Relaxed surfaces of Al3BC3 (P63/mmc)

Miller indices refer to the conventional cell with roughly a = 3.4 Å, c = 15.9 Å. A slab's termination, or an adsorbate's site, needn't be the most stable one. Unless it was free, the lattice is the bulk crystal's, which may come from another functional.

A (10-10) slab (24 Al, 8 B and 24 C atoms), relaxed in r2SCAN with the first 22 atoms held:
56
Lattice="3.4106 0 0 0 15.781 0 0 0 24.7503" pbc="T T F"
B 0 0 10.898
C 0 1.435 10.898
Al 0 3.945 10.898
C 0 6.455 10.898
B 0 7.89 10.898
C 0 9.326 10.898
Al 0 11.836 10.898
C 0 14.346 10.898
Al 1.705 1.929 11.883
C 1.705 3.945 11.883
Al 1.705 5.962 11.883
Al 0 9.819 12.867
C 0 11.836 12.867
Al 0 13.852 12.867
B 1.705 0 13.852
C 1.705 1.435 13.852
Al 1.705 3.945 13.852
C 1.705 6.455 13.852
B 1.705 7.89 13.852
C 1.705 9.326 13.852
Al 1.705 11.836 13.852
C 1.705 14.346 13.852
C 0 11.836 7.083
Al 0 9.901 7.2
Al 0 13.771 7.2
B 1.705 0.262 7.817
B 1.705 7.628 7.817
C 1.705 9.129 7.849
C 1.705 14.542 7.849
C 1.705 1.67 7.911
C 1.705 6.221 7.911
Al 1.705 11.836 7.982
Al 1.705 3.945 8.099
Al 0 1.942 8.905
Al 0 5.949 8.905
C 0 3.945 8.967
Al 1.705 9.782 9.896
C 1.705 11.836 9.926
Al 1.705 13.89 9.896
C 0 3.945 14.824
Al 0 1.891 14.854
Al 0 5.999 14.854
Al 1.705 9.832 15.846
C 1.705 11.836 15.783
Al 1.705 13.839 15.846
Al 0 11.836 16.651
Al 0 3.945 16.768
C 0 9.56 16.839
C 0 14.111 16.839
C 0 1.239 16.902
C 0 6.652 16.902
B 0 8.153 16.933
B 0 15.519 16.933
Al 1.705 2.01 17.55
Al 1.705 5.88 17.55
C 1.705 3.945 17.668

A (0001) slab (6 Al, 2 B and 6 C atoms), relaxed in r2SCAN with the first 6 atoms held:
14
Lattice="3.4106 0 0 -1.7053 2.9537 0 0 0 27.6847" pbc="T T F"
B 0 0 10.905
C 0 0 12.341
Al 0 1.969 12.834
Al 0 0 14.85
C 0 1.969 14.85
Al 0 1.969 16.867
Al 0 0 6.698
C 1.705 0.985 6.864
Al 1.705 0.985 8.886
C 0 0 9.482
C 0 0 17.42
B 0 0 18.852
C 0 0 20.345
Al 1.705 0.985 20.495

A (20-21) slab (42 Al, 14 B and 42 C atoms), relaxed in r2SCAN with the first 35 atoms held:
98
Lattice="3.4106 0 0 1.7053 31.6999 0 0 0 24.4121" pbc="T T F"
Al 3.411 3.378 10.334
Al 1.705 13.333 10.277
C 3.411 5.877 10.568
B 3.411 7.306 10.701
C 3.411 8.735 10.835
Al 1.705 1.278 11.126
Al 3.411 11.234 11.069
C 1.705 3.286 11.314
C 3.411 13.733 11.303
B 3.411 15.162 11.437
Al 1.705 25.03 11.371
Al 1.705 5.293 11.502
C 3.411 16.591 11.57
C 1.705 27.038 11.559
Al 1.705 29.045 11.747
Al 3.411 19.09 11.804
C 3.411 21.589 12.038
B 3.411 23.018 12.172
C 3.411 24.447 12.306
Al 3.411 26.946 12.539
Al 1.705 16.991 12.597
Al 3.411 9.043 12.842
C 1.705 18.998 12.785
C 3.411 29.445 12.773
B 3.411 30.874 12.907
C 1.705 0.604 13.041
C 3.411 11.05 13.03
Al 1.705 21.006 12.972
Al 3.411 13.058 13.217
Al 1.705 3.102 13.275
C 1.705 5.601 13.509
B 1.705 7.031 13.642
C 1.705 8.46 13.776
Al 1.705 10.959 14.01
Al 3.411 1.003 14.067
Al 3.411 9.711 7.216
C 3.411 11.62 7.246
Al 3.411 13.535 7.522
Al 1.705 3.984 7.604
C 1.705 5.99 7.606
B 1.705 7.405 7.607
C 1.705 8.862 7.775
Al 3.411 1.577 8.069
Al 1.705 11.61 8.157
C 1.705 14.159 8.273
C 3.411 3.609 8.364
B 1.705 15.661 8.415
Al 3.411 5.673 8.602
C 1.705 17.047 8.629
Al 3.411 25.301 8.682
C 3.411 27.232 8.703
Al 3.411 29.125 8.929
Al 1.705 19.412 9.025
C 1.705 21.612 9.037
B 1.705 23.019 9.098
C 1.705 24.507 9.268
Al 3.411 17.278 9.628
Al 1.705 27.199 9.618
C 1.705 29.765 9.708
Al 1.705 9.308 9.883
C 3.411 19.268 9.865
B 1.705 31.202 9.891
Al 3.411 21.272 10.028
C 3.411 0.915 10.072
C 1.705 11.313 10.085
C 3.411 3.029 14.225
C 1.705 13.487 14.277
Al 3.411 24.718 14.307
B 1.705 14.934 14.449
Al 3.411 5.062 14.47
C 3.411 26.759 14.477
C 1.705 16.369 14.551
Al 1.705 18.56 14.741
Al 3.411 28.747 14.777
C 1.705 21.529 15.027
B 1.705 22.977 15.24
C 1.705 24.405 15.275
Al 1.705 26.458 15.295
Al 3.411 20.627 15.594
Al 3.411 16.768 15.719
C 3.411 18.739 15.65
C 1.705 29.121 15.661
Al 1.705 8.769 15.801
C 1.705 10.733 15.894
B 1.705 30.495 15.91
C 3.411 0.284 16.073
Al 3.411 2.792 16.173
Al 1.705 12.7 16.197
C 3.411 5.554 16.526
B 3.411 7.036 16.725
Al 1.705 0.902 16.837
C 3.411 8.44 16.796
Al 3.411 10.616 16.814
C 1.705 2.809 17.077
Al 1.705 4.729 17.102
C 3.411 15.395 17.085
C 3.411 12.599 17.375
B 3.411 14.012 17.438

A (21-30) slab (60 Al, 20 B and 60 C atoms), relaxed in r2SCAN with the first 56 atoms held:
140
Lattice="9.0237 0 0 0 15.781 0 0 0 24.7118" pbc="T T F"
Al 0 9.819 10.309
C 0 11.836 10.309
Al 0 13.852 10.309
B 1.934 0 10.681
C 1.934 1.435 10.681
Al 1.934 3.945 10.681
C 1.934 6.455 10.681
B 1.934 7.89 10.681
C 1.934 9.326 10.681
Al 1.934 11.836 10.681
C 1.934 14.346 10.681
Al 3.867 1.929 11.053
C 3.867 3.945 11.053
Al 3.867 5.962 11.053
Al 5.801 9.819 11.426
C 5.801 11.836 11.426
Al 5.801 13.852 11.426
B 7.735 0 11.798
C 7.735 1.435 11.798
Al 7.735 3.945 11.798
C 7.735 6.455 11.798
B 7.735 7.89 11.798
C 7.735 9.326 11.798
Al 7.735 11.836 11.798
C 7.735 14.346 11.798
Al 0.645 1.929 12.17
C 0.645 3.945 12.17
Al 0.645 5.962 12.17
Al 2.578 9.819 12.542
C 2.578 11.836 12.542
Al 2.578 13.852 12.542
B 4.512 0 12.914
C 4.512 1.435 12.914
Al 4.512 3.945 12.914
C 4.512 6.455 12.914
B 4.512 7.89 12.914
C 4.512 9.326 12.914
Al 4.512 11.836 12.914
C 4.512 14.346 12.914
Al 6.446 1.929 13.286
C 6.446 3.945 13.286
Al 6.446 5.962 13.286
Al 8.379 9.819 13.658
C 8.379 11.836 13.658
Al 8.379 13.852 13.658
B 1.289 0 14.031
C 1.289 1.435 14.031
Al 1.289 3.945 14.031
C 1.289 6.455 14.031
B 1.289 7.89 14.031
C 1.289 9.326 14.031
Al 1.289 11.836 14.031
C 1.289 14.346 14.031
Al 3.223 1.929 14.403
C 3.223 3.945 14.403
Al 3.223 5.962 14.403
C 0.642 11.836 7.015
B 2.63 7.917 7.196
Al 0.716 9.912 7.178
Al 0.716 13.759 7.178
B 2.63 15.754 7.196
C 2.656 1.425 7.321
C 2.656 6.465 7.321
C 2.558 9.376 7.293
C 2.558 14.295 7.293
Al 2.638 3.945 7.387
Al 2.543 11.836 7.381
C 4.541 3.945 7.739
Al 4.379 2.045 7.873
Al 4.379 5.846 7.873
C 6.473 11.836 8.171
B 8.346 0.247 8.335
B 8.346 7.644 8.335
Al 6.53 9.93 8.291
Al 6.53 13.742 8.291
C 8.394 1.661 8.418
C 8.394 6.23 8.418
C 8.331 9.137 8.368
C 8.331 14.535 8.368
Al 8.387 11.836 8.453
Al 8.436 3.945 8.577
Al 1.333 1.905 8.75
C 1.331 3.945 8.793
Al 1.333 5.986 8.75
Al 3.192 9.801 9.133
Al 3.192 13.871 9.133
C 3.231 11.836 9.197
B 5.168 0.009 9.542
B 5.168 7.881 9.542
C 5.136 9.316 9.541
C 5.136 14.356 9.541
C 5.203 1.438 9.575
Al 5.188 3.945 9.597
C 5.203 6.453 9.575
Al 5.122 11.836 9.589
Al 7.132 1.941 9.923
Al 7.132 5.95 9.923
C 7.085 3.945 9.971
C 5.161 11.836 14.74
Al 5.114 9.831 14.789
Al 5.114 13.84 14.789
Al 7.124 3.945 15.123
C 7.044 9.328 15.137
Al 7.059 11.836 15.115
C 7.044 14.343 15.137
C 7.111 1.425 15.171
C 7.111 6.465 15.171
B 7.079 7.9 15.17
B 7.079 15.772 15.17
C 9.015 3.945 15.515
Al 0.031 1.91 15.579
Al 0.031 5.98 15.579
C 1.892 11.836 15.918
Al 1.89 9.795 15.962
Al 1.89 13.876 15.962
Al 3.811 11.836 16.135
C 3.915 1.246 16.344
Al 3.859 3.945 16.259
C 3.915 6.644 16.344
C 3.853 9.551 16.294
C 3.853 14.12 16.294
Al 5.717 2.039 16.421
Al 5.717 5.851 16.421
B 3.9 8.137 16.377
B 3.9 15.534 16.377
C 5.773 3.945 16.541
Al 7.867 9.935 16.838
Al 7.867 13.736 16.838
C 7.706 11.836 16.973
Al 0.68 3.945 17.331
Al 0.585 11.836 17.325
C 0.664 1.486 17.419
C 0.664 6.405 17.419
C 0.567 9.316 17.39
C 0.567 14.356 17.39
B 0.593 0.027 17.516
Al 2.507 2.022 17.534
Al 2.507 5.869 17.534
B 0.593 7.863 17.516
C 2.58 3.945 17.696
